Relaxed structures from a DFT study of a stack of MoSe2, WSe2 and WSe2 (bottom to top) in AbA BaB CbC stacking; sites lettered from the bottom, anions in capitals, strained to a common lattice

They can include metastable forms, forms that only their symmetry keeps from distorting, and reference structures, such as a clean host or a free molecule. Many lattices were held, and may come from another functional.

A free-standing sheet (1 Mo, 6 Se and 2 W atoms), relaxed in r2SCAN+rVV10:
9
Lattice="2.8604 -1.6514 0 2.8604 1.6514 0 0 0 31" pbc="T T F"
Se 0 0 7.235
Mo 1.907 0 8.895
Se 0 0 10.557
Se 1.907 0 13.819
W 0 0 15.487
Se 1.907 0 17.154
Se 3.814 0 20.437
W 1.907 0 22.105
Se 3.814 0 23.772

A free-standing sheet (1 Mo, 6 Se and 2 W atoms), relaxed in rev-vdW-DF2:
9
Lattice="2.8555 -1.6486 0 2.8555 1.6486 0 0 0 31" pbc="T T F"
Se 0 0 7.272
Mo 1.904 0 8.949
Se 0 0 10.628
Se 1.904 0 13.796
W 0 0 15.486
Se 1.904 0 17.173
Se 3.807 0 20.357
W 1.904 0 22.047
Se 3.807 0 23.733

A free-standing sheet (1 Mo, 6 Se and 2 W atoms), relaxed in optB86b-vdW:
9
Lattice="2.8534 -1.6474 0 2.8534 1.6474 0 0 0 31" pbc="T T F"
Se 0 0 7.258
Mo 1.902 0 8.935
Se 0 0 10.615
Se 1.902 0 13.794
W 0 0 15.485
Se 1.902 0 17.173
Se 3.805 0 20.371
W 1.902 0 22.061
Se 3.805 0 23.749

A free-standing sheet (1 Mo, 6 Se and 2 W atoms), relaxed in LDA:
9
Lattice="2.8144 -1.6249 0 2.8144 1.6249 0 0 0 31" pbc="T T F"
Se 0 0 7.426
Mo 1.876 0 9.086
Se 0 0 10.749
Se 1.876 0 13.805
W 0 0 15.481
Se 1.876 0 17.153
Se 3.753 0 20.237
W 1.876 0 21.912
Se 3.753 0 23.583
